Relaxed surfaces of NdCrO4 (I41/amd)

Miller indices refer to the conventional cell with roughly a = 7.3 Å, c = 6.3 Å. A slab's termination, or an adsorbate's site, needn't be the most stable one. Unless it was free, the lattice is the bulk crystal's, which may come from another functional.

A (100) slab (6 Cr, 6 Nd and 24 O atoms, net moment 6 μB), relaxed in PBEsol:
36
Lattice="6.3568 0 0 0 7.3103 0 0 0 25.44" pbc="T T F"
O 0.315 1.828 7.792
O 6.042 5.483 7.792
O 4.437 0.531 8.949
O 4.437 3.125 8.949
O 1.92 4.186 8.949
O 1.92 6.78 8.949
Cr 5.554 1.828 8.992
Cr 0.803 5.483 8.992
Nd 2.342 1.828 9.161
Nd 4.015 5.483 9.161
O 0.22 1.828 10.356
O 6.137 5.483 10.356
O 2.839 1.828 11.408
O 3.518 5.483 11.408
O 5.037 0.517 12.72
Nd 0.76 1.828 12.72
Cr 3.954 1.828 12.72
O 5.037 3.138 12.72
O 1.32 4.172 12.72
Cr 2.402 5.483 12.72
Nd 5.597 5.483 12.72
O 1.32 6.793 12.72
O 2.839 1.828 14.032
O 3.518 5.483 14.032
O 0.22 1.828 15.084
O 6.137 5.483 15.084
Nd 2.342 1.828 16.279
Nd 4.015 5.483 16.279
Cr 5.554 1.828 16.448
Cr 0.803 5.483 16.448
O 4.437 0.531 16.491
O 4.437 3.125 16.491
O 1.92 4.186 16.491
O 1.92 6.78 16.491
O 0.315 1.828 17.648
O 6.042 5.483 17.648

A (101) slab (6 Cr, 6 Nd and 24 O atoms, net moment 6 μB), relaxed in PBEsol:
36
Lattice="6.0682 0 0 -1.6648 5.8353 0 0 0 32.0524" pbc="T T F"
O 5.223 2.925 7.825
Cr 4.899 3.17 9.346
O 3.583 4.163 9.525
O 4.675 1.675 10.165
O 0.207 3.796 10.165
Nd 1.962 5.386 10.679
Nd 0.361 2.015 11.91
O 2.121 3.625 12.19
O 3.699 5.717 12.19
O 2.285 0.563 12.373
O 4.857 3.201 13.018
Cr 3.491 4.232 13.061
Cr 2.151 0.665 14.112
O 0.788 1.693 14.241
O 3.275 4.396 14.729
O 3.502 1.285 14.933
O 0.26 5.031 14.933
Nd 5.168 2.967 15.434
Nd 2.085 5.293 16.581
O 5.416 1.14 17.082
O 0.924 3.23 17.082
O 3.978 3.865 17.286
O 2.061 0.732 17.775
Cr 0.698 1.761 17.903
Cr 3.762 4.028 18.953
O 2.396 5.059 18.996
O 0.564 1.862 19.642
O 3.554 2.544 19.825
O -0.936 4.635 19.825
Nd 2.489 0.41 20.104
Nd -0.778 2.875 21.336
O 4.244 0.75 21.849
O 0.978 4.464 21.849
O 3.67 4.097 22.492
Cr 2.354 5.09 22.669
O 2.028 5.336 24.189

A (213) slab (12 Cr, 12 Nd and 48 O atoms, net moment 12 μB), relaxed in PBEsol:
72
Lattice="6.0682 0 0 -1.6648 15.742 0 0 0 28.8248" pbc="T T F"
O -1.017 14.73 7.909
O 5.153 0.883 9.06
Cr -1.342 15.511 9.239
O 3.706 8.595 9.503
O 0.736 9.393 9.643
O 1.779 0.528 9.854
Nd 3.417 2.117 9.996
O 2.167 6.482 9.981
Nd 0.421 5.024 10.494
Cr 3.391 7.459 10.544
O 4.472 14.409 10.555
O 4.8 6.525 10.824
O -0.821 11.152 10.846
Cr 0.44 10.104 11.015
O 5.251 3.131 11.074
O 2.247 3.751 11.205
O 1.822 10.924 11.578
Nd 3.57 12.536 11.681
O 3.738 1.074 11.896
O 3.129 8.09 12.088
Nd 0.243 15.196 12.055
O 0.164 8.97 12.232
Cr 5.138 2.018 12.474
O 0.757 5.47 12.614
O 0.462 1.053 12.729
Cr 2.177 4.418 12.873
O 2.2 14.015 12.9
O -0.78 13.322 13.056
Nd 5.108 7.046 13.273
O 3.541 5.273 13.41
Nd 2.085 9.587 13.707
O 3.766 11.312 13.686
O 4.971 2.685 14.034
O 1.963 3.291 14.129
Cr -0.924 12.146 14.321
O 0.71 15.658 14.366
O 0.472 11.169 14.459
Cr 2.106 14.682 14.504
O 0.884 7.794 14.695
O 3.944 8.401 14.79
Nd 0.762 1.499 15.118
O 3.484 15.515 15.139
O 5.374 5.812 15.414
Nd 3.808 4.039 15.552
O 1.962 13.505 15.769
O -1.018 12.812 15.925
Cr 0.67 6.667 15.952
O 2.385 10.032 16.096
O 2.09 5.616 16.211
Cr 3.777 9.067 16.35
O 2.683 2.115 16.592
O -0.282 2.996 16.737
Nd 0.94 11.631 16.77
O -0.891 10.011 16.929
Nd 3.68 14.292 17.144
O 1.025 0.162 17.247
O 0.6 7.334 17.619
Cr 2.407 0.981 17.809
O 3.665 7.954 17.751
O 4.115 4.56 18.001
O 2.003 15.675 17.979
Cr 5.524 3.626 18.281
Nd 2.426 6.061 18.331
O 2.779 12.418 18.27
O 0.68 4.603 18.844
Nd -0.57 8.968 18.829
O 1.068 10.557 18.971
O 2.111 1.692 19.182
O 5.209 2.49 19.322
Cr 2.524 11.317 19.586
O 3.762 10.202 19.765
O 2.199 12.098 20.916

A (301) slab (10 Cr, 10 Nd and 40 O atoms, net moment 10 μB), relaxed in PBEsol:
60
Lattice="7.3103 0 0 -3.6551 10.2118 0 0 0 29.537" pbc="T T F"
O 1.828 5.156 7.749
Cr 1.828 4.725 9.267
O 0.487 3.693 9.611
O 3.169 3.693 9.611
Nd 5.483 3.2 10.116
O -1.828 9.718 10.078
O 1.828 9.071 10.168
O 1.828 6.023 10.26
O 4.188 1.356 10.583
O 6.777 1.356 10.583
Nd 1.828 1.846 10.645
Cr 5.483 0.251 11.001
Cr -1.828 9.101 11.598
O -0.529 8.052 11.941
O 4.184 8.052 11.941
Nd 1.828 7.562 12.134
O 5.483 3.902 12.181
O 1.828 0.323 12.521
O 1.828 3.16 12.543
O 1.828 9.983 12.621
Nd -1.828 6.229 12.935
O 0.515 5.67 12.965
O 3.14 5.67 12.965
Cr 1.828 4.664 13.377
Cr 5.483 3.152 13.818
O -0.51 2.141 14.186
O 4.165 2.141 14.186
Nd 1.828 1.705 14.544
O 1.828 7.988 14.545
O 5.483 4.658 14.701
O -1.828 7.468 14.836
Nd 5.483 0.209 14.993
O 1.828 4.137 14.992
O -3.145 9.985 15.351
O -0.51 9.985 15.351
Cr -1.828 8.974 15.719
Cr 1.828 7.462 16.16
Nd -1.828 5.897 16.602
O 0.515 6.456 16.572
O 3.14 6.456 16.572
O 1.828 2.143 16.916
O 5.483 1.591 17.016
O 1.828 8.966 16.994
Nd 1.828 4.564 17.404
O -1.828 8.224 17.356
O -0.529 4.074 17.596
O 4.184 4.074 17.596
Cr 5.483 3.025 17.939
Cr 1.828 1.664 18.536
Nd 5.483 0.068 18.892
O 0.533 0.558 18.954
O 3.122 0.558 18.954
O 1.828 6.103 19.277
O 1.828 3.055 19.369
Nd -1.828 8.926 19.421
O 5.483 2.408 19.459
O 0.487 8.433 19.926
O 3.169 8.433 19.926
Cr 1.828 7.401 20.27
O 1.828 6.97 21.788

A (310) slab (10 Cr, 10 Nd and 40 O atoms, net moment 10 μB), relaxed in PBEsol:
60
Lattice="6.3568 0 0 -3.1784 11.5586 0 0 0 28.3985" pbc="T T F"
O 3.608 7.196 7.787
O 1.264 8.594 8.492
O 2.912 3.601 8.949
Cr 2.431 7.497 8.915
Nd -0.748 7.4 9.147
O 1.389 6.19 9.312
O -1.171 5.2 9.632
O 3.495 0.134 10.114
Cr 4.024 3.989 10.091
O 3.456 7.954 10.208
Nd 0.892 4.028 10.251
O 5.143 2.746 10.463
O 1.276 1.74 10.777
O -0.311 8.227 11.221
Cr 2.385 0.532 11.252
Nd 5.527 0.59 11.41
O 2.999 4.419 11.389
O -1.915 10.862 11.627
O 1.871 9.902 12.043
O 0.362 4.776 12.37
O 3.396 0.991 12.539
Cr 0.798 8.653 12.471
Nd 3.966 8.659 12.478
O 1.893 7.419 12.881
O 4.52 6.43 13.192
O -0.347 1.326 13.539
Cr -0.758 5.187 13.612
Nd 2.435 5.195 13.616
O -0.296 9.08 13.7
O 4.51 3.953 14.038
O 1.847 2.982 14.36
O 3.474 9.413 14.698
Cr 0.758 1.749 14.786
Nd 3.922 1.74 14.782
O 0.347 5.609 14.86
O 1.837 0.505 15.207
O 1.286 11.075 15.517
O 2.96 5.944 15.86
Nd -0.788 9.835 15.92
Cr 2.38 9.841 15.928
O -0.362 2.16 16.028
O 1.307 8.592 16.355
O -1.263 7.632 16.772
O 3.358 2.516 17.01
Nd 0.829 6.345 16.988
Cr 3.971 6.404 17.146
O 3.49 10.267 17.177
O -1.276 5.195 17.622
O 1.214 4.189 17.935
Nd 5.465 2.907 18.147
O -0.277 10.54 18.19
Cr 2.333 2.946 18.308
O 2.862 6.801 18.284
O 1.171 1.735 18.767
O 4.968 0.746 19.087
Nd -2.43 11.094 19.251
O 3.445 3.334 19.449
Cr 0.747 10.997 19.483
O 1.915 9.899 19.906
O -0.429 11.297 20.612

A (112) slab (8 Cr, 8 Nd and 32 O atoms, net moment 8 μB), relaxed in PBEsol:
48
Lattice="6.0682 0 0 0 10.3383 0 0 0 26.4476" pbc="T T F"
O 0.645 0.347 7.896
O 3.679 9.991 7.896
O 5.196 2.397 8.663
O 2.162 7.942 8.663
Cr 0.331 1.327 9.09
Cr 3.365 9.012 9.09
O 1.75 2.187 9.526
Nd 3.449 3.712 9.454
Nd 0.415 6.627 9.454
O 4.784 8.152 9.526
O 5.29 4.84 10.365
O 2.256 5.498 10.365
O 0.035 0.478 10.52
O 3.069 9.86 10.52
O 3.789 2.922 11.474
O 0.755 7.416 11.474
Nd 2.04 1.273 11.862
Cr 5.204 3.922 11.902
Cr 2.17 6.416 11.902
Nd 5.074 9.065 11.862
O 0.513 3.012 12.288
O 3.547 7.326 12.288
O 3.899 0.319 13.129
O 0.865 10.02 13.129
O 5.017 4.851 13.318
O 1.982 5.488 13.318
O 2.334 2.157 14.159
O 5.368 8.181 14.159
Cr 3.711 1.247 14.546
Cr 0.677 9.091 14.546
Nd 0.807 3.896 14.586
Nd 3.841 6.442 14.586
O 5.126 2.247 14.974
O 2.092 8.091 14.974
O 2.812 4.691 15.928
O 5.846 5.648 15.928
O 3.625 0.329 16.083
O 0.591 10.01 16.083
O 1.097 2.982 16.922
O 4.131 7.356 16.922
Nd 5.466 1.458 16.993
Nd 2.432 8.881 16.993
Cr 2.516 3.843 17.358
Cr 5.55 6.496 17.358
O 3.719 2.772 17.784
O 0.685 7.566 17.784
O 2.202 4.822 18.552
O 5.236 5.516 18.552
